Relaxed structures: Cu3Au(111) on ZrO2(001) (tetragonal zirconia structure)

The metal film is strained to fit the substrate, and the learned potential PET-MAD placed it. DFT then relaxed the substrate's upper half and the film's two nearest planes, with the rest of the film rigid.

The interface (12 Au, 36 Cu, 40 O and 20 Zr atoms), relaxed in r2SCAN+rVV10:
108
Lattice="3.5935 3.5935 0 -7.187 10.7805 0 0 0 29.9705" pbc="T T F"
O -1.832 3.592 5.5
O 1.761 3.592 5.5
O -1.832 7.185 5.5
O -5.426 10.779 5.5
O -1.832 10.779 5.5
Zr -0.037 3.592 6.444
Zr 3.556 3.592 6.444
Zr -3.631 7.185 6.444
Zr -0.037 7.185 6.444
Zr -3.631 10.779 6.444
O -0.031 1.795 7.387
O -0.031 5.389 7.387
O -3.624 8.982 7.387
O -0.031 8.982 7.387
O -3.624 12.576 7.387
O -1.819 3.592 8.101
O 1.775 3.592 8.101
O -1.818 7.186 8.101
O -5.412 10.779 8.101
O -1.819 10.779 8.101
Zr -1.796 5.389 9.085
Zr 1.798 5.389 9.085
Zr -5.389 8.983 9.085
Zr -1.796 8.983 9.085
Zr -5.389 12.576 9.085
O 0 1.797 10.118
O -3.594 5.39 10.118
O 0 5.39 10.118
O -3.593 8.984 10.118
O -3.593 12.577 10.118
O -1.805 3.59 10.725
O -1.803 7.191 10.749
O -5.372 10.827 10.745
O -1.792 10.796 10.729
O 1.772 3.528 10.781
Zr 0.013 0.015 11.708
Zr 0.006 7.177 11.727
Zr -3.564 10.875 11.731
Zr -0.038 3.502 11.767
Zr -3.594 7.226 11.75
O -0.42 1.717 12.664
O -0.114 5.337 12.695
O -0.045 8.991 12.692
O -3.611 9.081 12.712
O -3.359 12.649 12.684
O -1.99 3.566 13.438
O -1.686 10.823 13.431
O -1.901 7.231 13.456
O -5.413 11.004 13.518
O 1.542 3.381 13.603
Zr 1.596 5.31 14.32
Zr -1.885 5.381 14.314
Zr -5.345 9.092 14.282
Zr -1.823 9.047 14.369
Zr 1.721 1.778 14.807
O -0.27 1.685 15.334
O -0.173 5.305 15.293
O -0.046 8.963 15.332
O -3.585 9.323 15.31
O -3.46 12.504 15.303
Cu -4.565 9.97 17.112
Cu -2.821 11.823 17.101
Cu -0.426 2.186 17.283
Cu -3.444 5.183 17.34
Cu 1.381 3.959 17.568
Cu -1.65 6.987 17.616
Au 0.779 6.397 17.837
Au -4.09 7.584 17.828
Au -5.233 12.335 17.791
Cu -1.008 4.56 17.982
Cu -2.213 9.333 17.988
Cu -6.952 10.507 17.996
Cu -5.494 9.043 19.539
Au -3.632 10.775 19.651
Cu 0.534 3.003 19.757
Au 2.393 4.77 19.849
Cu -0.681 7.823 19.786
Au -2.454 5.966 19.886
Cu -1.862 3.566 20.141
Cu -0.028 5.406 20.13
Cu -3.097 8.387 20.146
Cu -1.261 10.235 20.157
Cu -5.994 11.393 20.166
Cu -4.255 13.142 20.153
Cu 0.205 1.556 22.235
Cu 2.002 3.352 22.235
Au -0.394 3.951 22.236
Cu -2.79 4.55 22.235
Cu 1.403 5.748 22.235
Cu -0.993 6.347 22.235
Cu -3.388 6.946 22.235
Au -1.592 8.743 22.236
Cu -3.987 9.342 22.235
Au -6.383 9.941 22.236
Cu -2.191 11.138 22.235
Cu -4.586 11.737 22.235
Au 1.602 1.955 24.381
Cu -0.793 2.554 24.381
Cu 3.399 3.752 24.381
Cu 1.003 4.351 24.381
Cu -1.392 4.95 24.381
Au 0.405 6.746 24.381
Cu -1.991 7.345 24.381
Au -4.387 7.944 24.381
Cu -0.194 9.142 24.381
Cu -2.59 9.741 24.381
Cu -4.986 10.34 24.381
Cu -3.189 12.136 24.381

The substrate's slab alone (40 O and 20 Zr atoms), relaxed in r2SCAN+rVV10:
60
Lattice="3.5935 3.5935 0 -7.187 10.7805 0 0 0 29.9705" pbc="T T F"
O -1.832 3.592 5.5
O 1.761 3.592 5.5
O -1.832 7.185 5.5
O -5.426 10.779 5.5
O -1.832 10.779 5.5
Zr -0.037 3.592 6.444
Zr 3.556 3.592 6.444
Zr -3.631 7.185 6.444
Zr -0.037 7.185 6.444
Zr -3.631 10.779 6.444
O -0.031 1.795 7.387
O -0.031 5.389 7.387
O -3.624 8.982 7.387
O -0.031 8.982 7.387
O -3.624 12.576 7.387
O -1.819 3.592 8.101
O 1.775 3.592 8.101
O -1.818 7.186 8.101
O -5.412 10.779 8.101
O -1.819 10.779 8.101
Zr -1.796 5.389 9.085
Zr 1.798 5.389 9.085
Zr -5.389 8.983 9.085
Zr -1.796 8.983 9.085
Zr -5.389 12.576 9.085
O 0 1.797 10.118
O -3.594 5.39 10.118
O 0 5.39 10.118
O -3.593 8.984 10.118
O -3.593 12.577 10.118
O -1.798 3.593 10.73
O 1.796 3.593 10.73
O -1.798 7.187 10.73
O -5.391 10.78 10.73
O -1.798 10.78 10.73
Zr -0.001 3.588 11.728
Zr -3.595 7.181 11.728
Zr -0.001 7.181 11.728
Zr -3.595 10.775 11.728
Zr -3.595 14.368 11.728
O -0.005 1.791 12.699
O -0.005 5.385 12.699
O -3.599 8.978 12.699
O -0.005 8.978 12.699
O -3.599 12.572 12.699
O -1.808 3.587 13.439
O 1.786 3.587 13.439
O -1.808 7.181 13.439
O -5.401 10.774 13.439
O -1.808 10.774 13.439
Zr 1.777 1.791 14.374
Zr -1.816 5.384 14.374
Zr 1.777 5.384 14.374
Zr -5.41 8.978 14.374
Zr -1.816 8.978 14.374
O -0.018 1.79 15.314
O -0.018 5.384 15.314
O -3.611 8.977 15.314
O -0.018 8.977 15.314
O -3.611 12.571 15.314

The strained film alone (12 Au and 36 Cu atoms), relaxed in r2SCAN+rVV10:
48
Lattice="3.5935 3.5935 0 -7.187 10.7805 0 0 0 29.9705" pbc="T T F"
Au 0.861 6.371 17.22
Au -3.93 7.569 17.221
Au -5.128 12.36 17.22
Cu -0.331 2.201 17.404
Cu 1.44 3.97 17.405
Cu -0.929 4.568 17.392
Cu -3.351 5.168 17.405
Cu -1.528 6.992 17.404
Cu -2.127 9.36 17.392
Cu -4.549 9.959 17.405
Cu -6.919 10.558 17.392
Cu -2.726 11.783 17.404
Cu 1.048 2.606 19.584
Cu -1.357 3.205 19.58
Au 2.844 4.404 19.632
Cu 0.449 5.011 19.575
Au -1.947 5.602 19.632
Cu -0.15 7.398 19.584
Cu -2.555 7.997 19.58
Cu -4.941 8.596 19.584
Cu -0.749 9.803 19.575
Au -3.145 10.394 19.632
Cu -5.54 11.001 19.575
Cu -3.753 12.788 19.58
Cu 0.634 1.242 21.829
Cu 2.431 3.039 21.829
Au 0.036 3.637 21.829
Cu -2.36 4.236 21.829
Cu 1.832 5.434 21.829
Cu -0.563 6.033 21.829
Cu -2.959 6.632 21.829
Au -1.162 8.429 21.829
Cu -3.558 9.028 21.829
Au -5.954 9.627 21.829
Cu -1.761 10.824 21.829
Cu -4.157 11.423 21.829
Cu -0.364 2.24 23.974
Cu 1.433 4.037 23.974
Cu -0.963 4.636 23.974
Cu -3.358 5.235 23.974
Au 0.834 6.432 23.974
Cu -1.562 7.031 23.974
Au -3.957 7.63 23.974
Cu -2.16 9.427 23.974
Cu -4.556 10.026 23.974
Cu -6.952 10.625 23.974
Cu -2.759 11.823 23.974
Au -5.155 12.421 23.974
